Relaxed structures from a DFT study of Ge on Si's site next to interstitial O in Si3N4 (P63/m)

They can include metastable forms, forms that only their symmetry keeps from distorting, and reference structures, such as a clean host or a free molecule. Many lattices were held, and may come from another functional. Learned potentials proposed many of the starting structures, and made any amorphous part.

A supercell with the defect (1 Ge, 96 N, 1 O and 71 Si atoms, charge -1, net moment 1 μB), relaxed in HSE06:
169
Lattice="0 -13.173 0 11.4082 -6.5865 0 -3.8027 6.5865 11.6245" pbc="T T T"
N 4.909 -12.949 0.633
N 8.628 -15.409 0.729
Si 5.643 -14.565 0.724
Si 2.522 -14.325 0.723
Si 9.992 -14.328 0.727
N 1.354 -11.202 0.72
N 9.009 -11.163 0.718
Si -0.224 -10.486 0.724
Si 7.405 -10.504 0.714
N -0.017 -8.77 0.724
N 7.615 -8.78 0.713
N 4.812 -8.74 0.724
Si 1.572 -8.086 0.722
Si 9.207 -8.117 0.728
Si 6.233 -7.742 0.724
N 1.405 -6.364 0.72
N 9.039 -6.391 0.729
N 5.177 -4.656 0.726
Si 3.634 -3.854 0.727
N 1.068 -2.167 0.728
N 3.906 -2.164 0.728
O 7.01 -13.455 0.803
N 10.389 -17.58 2.182
Si 7.808 -15.881 2.199
N 6.18 -15.317 2.245
N 2.4 -13.368 2.189
N 9.991 -13.374 2.178
Ge 5.16 -12.02 2.174
Si 2.177 -11.647 2.181
Si 9.819 -11.644 2.173
N 3.721 -10.905 2.204
N 6.607 -10.915 2.182
Si 3.993 -9.218 2.178
N 10.049 -8.555 2.18
N 2.412 -8.513 2.173
N 6.211 -6.798 2.181
Si 1.392 -5.416 2.171
Si 8.999 -5.445 2.181
Si 6.015 -5.068 2.18
N 0.007 -4.383 2.178
N 2.794 -4.399 2.169
N 7.618 -4.424 2.191
Si 0.236 -2.666 2.17
N 8.63 -15.361 3.642
Si 5.387 -14.758 3.649
Si 10.018 -14.324 3.628
N 1.351 -11.21 3.644
N 8.989 -11.195 3.633
Si -0.223 -10.49 3.638
Si 7.407 -10.482 3.636
N -0.005 -8.774 3.632
N 7.621 -8.77 3.65
N 4.819 -8.743 3.632
Si 1.583 -8.093 3.629
Si 9.214 -8.108 3.634
Si 6.233 -7.738 3.633
N 1.406 -6.369 3.627
N 9.039 -6.385 3.638
N 5.165 -4.649 3.64
Si 3.587 -3.924 3.63
N 1.018 -2.169 3.636
Si 2.425 -1.152 3.634
N 5.224 -13.029 3.695
N 3.782 -2.212 3.663
Si 5.191 -12.036 5.103
Si 2.209 -11.654 5.085
N 3.809 -10.986 5.085
N 6.587 -10.996 5.084
Si 4.015 -9.266 5.078
N 2.427 -8.56 5.074
N -1.415 -6.79 5.084
N 6.206 -6.796 5.092
Si 1.378 -5.43 5.081
Si 8.987 -5.436 5.087
Si -1.591 -5.063 5.083
Si 6.011 -5.073 5.088
N 0 -4.389 5.088
N 2.782 -4.418 5.088
N 7.605 -4.401 5.088
Si 0.216 -2.674 5.085
Si 7.818 -2.685 5.094
N -1.369 -1.972 5.092
N 6.226 -2.005 5.113
N 2.39 -0.205 5.091
N -1.027 2.181 5.092
N 8.627 -15.352 6.543
N 1.374 -11.203 6.539
N 8.98 -11.2 6.536
Si -0.213 -10.496 6.541
Si 7.392 -10.499 6.538
N -0.001 -8.781 6.529
N 4.821 -8.765 6.533
N 7.607 -8.784 6.545
Si 1.593 -8.11 6.529
Si 9.199 -8.11 6.541
Si -1.382 -7.74 6.536
Si 6.225 -7.744 6.541
N 1.407 -6.385 6.527
N 9.018 -6.385 6.541
N 5.174 -4.625 6.541
Si 3.59 -3.914 6.537
N 1.021 -2.176 6.54
N 3.803 -2.199 6.547
Si 2.426 -1.156 6.539
N 5.222 -12.976 6.557
Si 5.397 -1.531 6.552
Si 5.184 -12.022 8.002
N 3.802 -10.982 7.991
N 6.584 -10.996 7.99
Si 4.013 -9.264 7.987
N 2.428 -8.56 7.974
N -1.415 -6.788 7.984
N 6.194 -6.794 7.993
Si 1.382 -5.44 7.98
Si -1.593 -5.063 7.989
Si 6.011 -5.068 7.993
N 0.002 -4.392 7.983
N 2.782 -4.413 7.988
N 7.604 -4.395 7.989
Si 0.213 -2.675 7.993
Si 7.82 -2.679 7.997
N -1.374 -1.97 7.995
N 6.234 -1.98 8.001
N 2.403 -0.207 7.989
Si -2.42 1.156 7.991
Si 2.209 1.517 7.992
N -1.019 2.176 7.991
Si 7.39 -10.492 9.442
N -0.011 -8.78 9.416
N 4.834 -8.776 9.435
N 7.606 -8.776 9.443
Si 1.587 -8.129 9.439
Si -1.383 -7.735 9.441
Si 6.221 -7.74 9.448
N 1.41 -6.389 9.426
N -2.436 -4.613 9.436
N 5.176 -4.617 9.445
Si 3.587 -3.914 9.445
N 1.016 -2.16 9.441
N 3.809 -2.198 9.441
Si -2.213 -1.511 9.445
Si 2.43 -1.154 9.445
N -2.386 0.215 9.446
N 5.226 0.196 9.448
N 1.365 1.949 9.439
Si -0.21 2.679 9.447
N -2.781 4.412 9.441
Si 5.405 -1.529 9.453
N 2.4 -8.69 10.831
Si 5.193 -12.032 10.902
N 3.813 -11.006 10.89
N 6.584 -10.995 10.893
Si 4.011 -9.29 10.88
N -1.427 -6.786 10.885
N 6.191 -6.791 10.898
Si 1.346 -5.406 10.855
Si -1.604 -5.064 10.894
Si 6.021 -5.061 10.898
N -0.027 -4.355 10.859
N 2.757 -4.387 10.891
N 7.616 -4.383 10.891
Si 0.201 -2.651 10.895
N 6.249 -1.969 10.903
N -1.385 -1.949 10.9
N 2.405 -0.21 10.894
Si -2.405 1.174 10.898
Si 2.211 1.518 10.898
N -1.007 2.196 10.905
Si -3.565 3.921 10.909
